Relaxed structures: Pm-3m CuAu3(100) on Fd-3m LaMg2(100)

5 cells of CuAu3(100) on 2 of LaMg2(100), with [02-1] along [001]; the film is strained by −2.0% and −2.0% in the plane and +3.2% along its normal. The learned potential PET-MAD placed the film on the substrate, for up to three pairs of terminations. DFT then relaxed up to 6 Å on each side of the interface, with the rest of the substrate held and the rest of the film rigid, and the same atoms of each slab alone.

The interface (45 Au, 15 Cu, 12 La and 24 Mg atoms), relaxed in r2SCAN+rVV10:
96
Lattice="6.1934 6.1934 0 -6.1934 6.1934 0 0 0 38.4" pbc="T T F"
Mg -4.662 6.196 7.309
Mg -1.537 6.193 7.31
Mg 1.531 6.196 7.309
Mg 4.656 6.193 7.31
La -0.009 3.093 8.352
La -0.009 9.287 8.352
Mg -3.101 4.625 9.359
Mg 3.092 4.625 9.359
Mg -3.097 7.764 9.361
Mg 3.096 7.764 9.361
La -0.006 6.197 10.329
La 6.188 6.197 10.329
Mg -1.548 3.099 11.529
Mg 1.549 3.096 11.533
Mg -1.548 9.293 11.529
Mg 1.549 9.29 11.533
La -3.097 6.193 12.592
La 3.097 6.193 12.592
Mg 0 1.548 13.687
Mg 0 4.645 13.687
Mg 0 7.742 13.687
Mg 0 10.838 13.687
La 3.103 9.277 14.718
La 3.076 3.128 14.751
Mg -4.654 6.261 15.846
Mg -1.51 6.273 15.862
Mg 1.554 6.161 15.961
Mg 4.615 6.162 15.971
La 0.114 9.364 16.846
La -0.104 3.02 16.938
Mg -2.974 4.729 17.81
Mg 3.05 4.512 18.331
Mg -3.094 7.704 18.261
Mg 2.973 7.687 18.289
La -0.089 6.028 19.456
Au -1.088 9.123 19.508
Au 1.648 9.887 19.547
Au 1.191 2.789 19.62
Au -1.665 3.195 19.658
La 5.921 6.109 19.945
Cu -3.236 5.861 20.291
Au 2.753 6.09 20.554
Cu 3.239 3.548 21.138
Cu 0.731 8.487 21.367
Cu 0.997 4.303 21.672
Au -1.732 7.498 21.761
Cu -0.539 2.442 21.875
Au -1.622 4.765 22.076
Au -4.467 7.549 22.071
Au 3.154 8.248 22.248
Au -4.448 4.63 22.322
Au -0.854 9.899 22.821
Au 0.707 6.543 22.906
Au 5.321 6.434 23.031
Au 2.88 4.865 23.381
Cu -2.949 6.278 23.88
Au 0.131 3.809 24.076
Cu 1.295 8.879 24.333
Au -2.588 3.829 24.65
Au -3.755 8.6 24.713
Au -1.004 7.764 24.753
Au -5.198 5.412 24.937
Au 3.304 7.109 24.927
Cu -0.277 1.635 25.196
Cu -1.548 10.566 25.239
Cu 0.984 5.773 25.331
Au -2.17 2.502 27.093
Au 0.308 3.741 27.093
Au -3.408 4.98 27.093
Au 2.785 4.979 27.093
Au -0.931 6.218 27.093
Au 5.263 6.219 27.093
Au -4.647 7.457 27.093
Au 1.547 7.458 27.093
Au -2.169 8.696 27.093
Au 0.308 9.934 27.093
Au 2.167 3.121 29.141
Au -1.548 4.36 29.141
Au -5.265 5.599 29.141
Au 3.406 6.837 29.141
Au -0.31 8.076 29.141
Cu -0.311 1.884 29.179
Cu 0.928 5.6 29.179
Cu -2.788 6.839 29.179
Cu 2.166 9.316 29.179
Cu -1.55 10.555 29.179
Au -2.167 2.499 31.192
Au 0.311 3.738 31.191
Au -3.405 4.976 31.191
Au 2.788 4.976 31.192
Au -0.928 6.215 31.192
Au 5.265 6.215 31.191
Au -4.644 7.454 31.192
Au 1.549 7.454 31.191
Au -2.167 8.692 31.191
Au 0.311 9.931 31.192

The strained slab of Pm-3m CuAu3(100) alone (45 Au and 15 Cu atoms), relaxed in r2SCAN+rVV10:
60
Lattice="6.1934 6.1934 0 -6.1934 6.1934 0 0 0 24" pbc="T T F"
Au 2.139 3.107 6.839
Au -1.577 4.346 6.839
Au -5.294 5.584 6.839
Au 3.377 6.823 6.839
Au -0.339 8.062 6.839
Cu -0.339 1.869 7.028
Cu 0.9 5.585 7.028
Cu -2.816 6.823 7.028
Cu 2.139 9.301 7.028
Cu -1.577 10.539 7.028
Au -2.197 2.488 8.934
Au 0.281 3.726 8.934
Au -3.436 4.965 8.934
Au 2.758 4.965 8.934
Au -0.958 6.204 8.934
Au 5.235 6.204 8.934
Au -4.674 7.442 8.934
Au 1.519 7.442 8.934
Au -2.197 8.681 8.934
Au 0.281 9.92 8.934
Cu -0.339 1.869 10.988
Au 2.139 3.107 11.015
Au -1.577 4.346 11.015
Au -5.293 5.585 11.015
Cu 0.9 5.585 10.988
Cu -2.816 6.824 10.988
Au 3.377 6.823 11.015
Au -0.339 8.062 11.015
Cu 2.139 9.301 10.988
Cu -1.577 10.54 10.988
Au -2.196 2.488 13.08
Au 0.282 3.727 13.081
Au -3.434 4.966 13.081
Au 2.759 4.965 13.08
Au -0.957 6.204 13.08
Au 5.236 6.204 13.081
Au -4.674 7.442 13.08
Au 1.52 7.443 13.081
Au -2.196 8.682 13.081
Au 0.281 9.92 13.08
Au 2.141 3.107 15.128
Au -1.575 4.346 15.128
Au -5.291 5.584 15.128
Au 3.38 6.823 15.128
Au -0.336 8.062 15.128
Cu -0.337 1.87 15.166
Cu 0.901 5.586 15.166
Cu -2.815 6.825 15.166
Cu 2.14 9.302 15.166
Cu -1.576 10.541 15.166
Au -2.193 2.484 17.179
Au 0.284 3.723 17.178
Au -3.432 4.962 17.178
Au 2.762 4.962 17.179
Au -0.954 6.201 17.179
Au 5.239 6.2 17.178
Au -4.67 7.439 17.179
Au 1.523 7.439 17.178
Au -2.193 8.678 17.178
Au 0.284 9.916 17.179

The interface (45 Au, 15 Cu, 12 La and 24 Mg atoms), relaxed in r2SCAN+rVV10:
96
Lattice="6.1934 6.1934 0 -6.1934 6.1934 0 0 0 38.4" pbc="T T F"
La -3.092 3.091 7.428
La -3.092 9.284 7.428
Mg -4.665 6.189 8.197
Mg -1.536 6.191 8.193
Mg 1.529 6.189 8.197
Mg 4.658 6.191 8.193
La 0 3.091 9.244
La 0 9.284 9.244
Mg -3.095 4.644 10.391
Mg 3.099 4.644 10.391
Mg -3.092 7.74 10.393
Mg 3.101 7.74 10.393
La -0.003 0.003 11.472
La -0.003 6.196 11.472
Mg -1.548 3.097 12.541
Mg 1.548 3.097 12.541
Mg -1.548 9.29 12.541
Mg 1.548 9.29 12.541
La -3.097 6.193 13.636
La 3.097 6.193 13.636
Mg 0.033 1.578 14.716
Mg -0.021 4.621 14.766
Mg -0.032 7.749 14.766
Mg 0.01 10.808 14.758
La -3.107 9.216 15.742
La -3.125 3.154 15.788
Mg 1.585 6.202 16.747
Mg 4.618 6.322 16.677
Mg -1.614 6.152 16.913
Mg -4.696 6.168 16.976
La -0.148 9.113 18.315
La 0.33 3.072 18.619
Mg 3.283 4.781 18.772
Au 5.726 6.165 19.051
Mg 3.478 7.86 19.081
Au 1.21 6.367 19.325
Mg -2.989 7.665 19.324
Au -1.401 5.477 19.453
Mg -3.882 4.824 19.664
Au 1.688 8.696 20.844
Au -2.122 9.649 20.823
Cu -1.862 3.473 21.002
Au -4.965 7.052 21.047
Cu 0.125 10.844 21.041
Cu -0.73 7.36 21.088
Cu 0.489 4.769 21.204
Cu 3.011 6.003 21.171
Au -0.007 2.707 22.697
Au -4.056 4.523 22.736
Au -1.449 5.375 22.849
Au -2.893 7.754 22.754
Au 2.32 4.152 22.933
Au 3.597 7.994 22.87
Au 4.877 5.528 22.964
Au 1.093 6.681 22.963
Au -0.247 9.122 23.005
Au -0.719 1.158 24.909
Cu 1.688 2.321 24.889
Cu -2.045 3.603 24.879
Au 0.414 4.763 24.916
Au -3.34 6.067 24.892
Cu 2.947 6.099 24.929
Cu -0.837 7.244 24.905
Au 1.719 8.611 24.919
Cu 0.431 11.05 24.927
Au -2.066 9.745 24.952
Au -0.18 2.971 26.994
Au -3.896 4.21 26.994
Au 2.298 4.21 26.994
Au -1.418 5.449 26.994
Au 4.775 5.448 26.994
Au -5.134 6.688 26.994
Au 1.059 6.687 26.994
Au -2.657 7.926 26.994
Au 3.537 7.926 26.994
Au -0.18 9.165 26.994
Au -0.797 1.113 29.041
Au 0.441 4.829 29.041
Au -3.275 6.067 29.041
Au 1.68 8.545 29.041
Au -2.036 9.784 29.041
Cu 1.679 2.353 29.079
Cu -2.037 3.592 29.079
Cu 2.918 6.069 29.079
Cu -0.798 7.308 29.079
Cu 0.44 11.024 29.079
Au -0.177 2.968 31.092
Au -3.893 4.206 31.092
Au 2.3 4.206 31.091
Au -1.416 5.445 31.091
Au 4.778 5.445 31.092
Au -5.132 6.684 31.091
Au 1.062 6.684 31.092
Au -2.654 7.922 31.092
Au 3.539 7.922 31.091
Au -0.177 9.161 31.091

The interface (45 Au, 15 Cu, 12 La and 24 Mg atoms), relaxed in r2SCAN+rVV10:
96
Lattice="6.1934 6.1934 0 -6.1934 6.1934 0 0 0 38.4" pbc="T T F"
Mg -4.662 6.196 7.126
Mg -1.537 6.193 7.128
Mg 1.531 6.196 7.126
Mg 4.656 6.193 7.128
La -0.009 3.093 8.17
La -0.009 9.287 8.17
Mg -3.101 4.625 9.176
Mg 3.092 4.625 9.176
Mg -3.097 7.764 9.178
Mg 3.096 7.764 9.178
La -0.006 6.197 10.146
La 6.188 6.197 10.146
Mg -1.548 3.099 11.346
Mg -1.548 9.293 11.346
Mg 1.549 3.096 11.35
Mg 1.549 9.29 11.35
La -3.097 6.193 12.41
La 3.097 6.193 12.41
Mg 0 1.548 13.505
Mg 0 4.645 13.505
Mg 0 7.742 13.505
Mg 0 10.838 13.505
La -3.087 9.286 14.496
La 3.074 9.297 14.636
Mg -4.576 6.138 15.733
Mg -1.449 6.155 15.744
Mg 4.735 6.229 15.739
Mg 1.605 6.277 15.754
La 0.217 3.081 16.707
La 0.196 9.34 16.924
Mg 3.226 4.541 17.661
Mg -2.914 7.784 17.706
Mg -2.964 4.649 18.244
Mg 3.137 7.713 18.299
Au -1 2.913 19.324
Au 1.768 2.91 19.462
La -0.043 6.683 19.643
Au -1.451 9.407 19.565
La -0.04 12.313 19.719
Au 1.51 9.432 19.939
Au 2.803 5.508 20.001
Au -3.217 6.734 20.118
Au -2.287 4.45 21.123
Au 3.722 7.609 21.312
Au 0.61 4.483 21.403
Au 4.479 4.532 22.057
Au -1.665 7.929 22.183
Au 1.742 1.895 22.346
Au -4.652 5.271 22.312
Au 1.186 7.007 22.677
Cu 5.631 6.571 22.915
Au -0.813 2.905 23.017
Cu 2.7 9.231 22.974
Cu -1.166 5.614 23.157
Cu 0.189 9.412 23.162
Cu 2.249 4.447 23.297
Au -3.323 6.402 24.756
Au 2.909 6.327 24.993
Au -0.862 7.561 25.025
Au -2.017 10.047 24.992
Au 0.434 11.341 25.034
Au 1.642 2.616 25.097
Au -2.143 3.972 25.15
Au 0.427 5.097 25.13
Au -0.883 1.39 25.25
Au 1.633 8.777 25.211
Au -0.242 3.246 27.158
Au -3.958 4.485 27.158
Cu 2.232 4.486 27.174
Cu -1.484 5.725 27.174
Au 4.713 5.723 27.158
Cu -5.2 6.963 27.174
Au 0.996 6.962 27.158
Au -2.72 8.201 27.158
Cu 3.471 8.202 27.174
Cu -0.245 9.441 27.174
Au -0.86 1.387 29.238
Au 1.618 2.626 29.238
Au -2.098 3.864 29.238
Au 0.379 5.103 29.238
Au -3.338 6.341 29.238
Au 2.857 6.342 29.238
Au -0.859 7.58 29.238
Au 1.617 8.819 29.238
Au -2.099 10.057 29.238
Au 0.379 11.296 29.238
Cu 2.238 4.485 31.146
Cu -1.478 5.724 31.146
Cu -5.194 6.962 31.146
Cu 3.477 8.201 31.146
Cu -0.239 9.44 31.146
Au -0.241 3.244 31.366
Au -3.957 4.483 31.366
Au 4.714 5.722 31.366
Au 0.998 6.96 31.366
Au -2.718 8.199 31.366

The strained slab of Pm-3m CuAu3(100) alone (45 Au and 15 Cu atoms), relaxed in r2SCAN+rVV10:
60
Lattice="6.1934 6.1934 0 -6.1934 6.1934 0 0 0 24" pbc="T T F"
Au -0.774 1.339 6.818
Au 1.704 2.578 6.818
Au -2.012 3.817 6.818
Au 0.465 5.055 6.818
Au -3.251 6.294 6.818
Au 2.943 6.294 6.818
Au -0.774 7.533 6.818
Au 1.704 8.771 6.818
Au -2.012 10.01 6.818
Au 0.465 11.249 6.818
Au -0.155 3.198 8.847
Au -3.871 4.437 8.847
Cu 2.323 4.437 8.796
Cu -1.393 5.676 8.796
Au 4.8 5.675 8.847
Cu -5.109 6.914 8.796
Au 1.084 6.914 8.847
Au -2.632 8.153 8.847
Cu 3.562 8.153 8.796
Cu -0.155 9.392 8.796
Au -0.774 1.341 10.903
Au 1.703 2.579 10.903
Au -2.013 3.818 10.903
Au 0.464 5.057 10.903
Au -3.252 6.295 10.903
Au 2.942 6.295 10.903
Au -0.774 7.534 10.903
Au 1.703 8.773 10.903
Au -2.013 10.011 10.903
Au 0.465 11.25 10.903
Au -0.154 3.199 12.97
Au -3.87 4.438 12.97
Cu 2.321 4.439 12.986
Cu -1.395 5.678 12.986
Au 4.801 5.676 12.97
Cu -5.112 6.916 12.986
Au 1.085 6.915 12.97
Au -2.631 8.154 12.97
Cu 3.559 8.155 12.986
Cu -0.157 9.394 12.986
Au 1.707 2.578 15.05
Au -2.009 3.817 15.05
Au 2.945 6.295 15.05
Au -0.77 7.533 15.05
Au 0.468 11.249 15.05
Au -0.772 1.34 15.05
Au 0.467 5.056 15.05
Au -3.249 6.294 15.05
Au 1.706 8.772 15.05
Au -2.01 10.01 15.05
Cu 2.327 4.438 16.958
Cu -1.389 5.677 16.958
Cu -5.105 6.915 16.958
Cu 3.566 8.154 16.958
Cu -0.15 9.393 16.958
Au -0.152 3.197 17.178
Au -3.868 4.436 17.178
Au 4.803 5.675 17.178
Au 1.087 6.913 17.178
Au -2.629 8.152 17.178
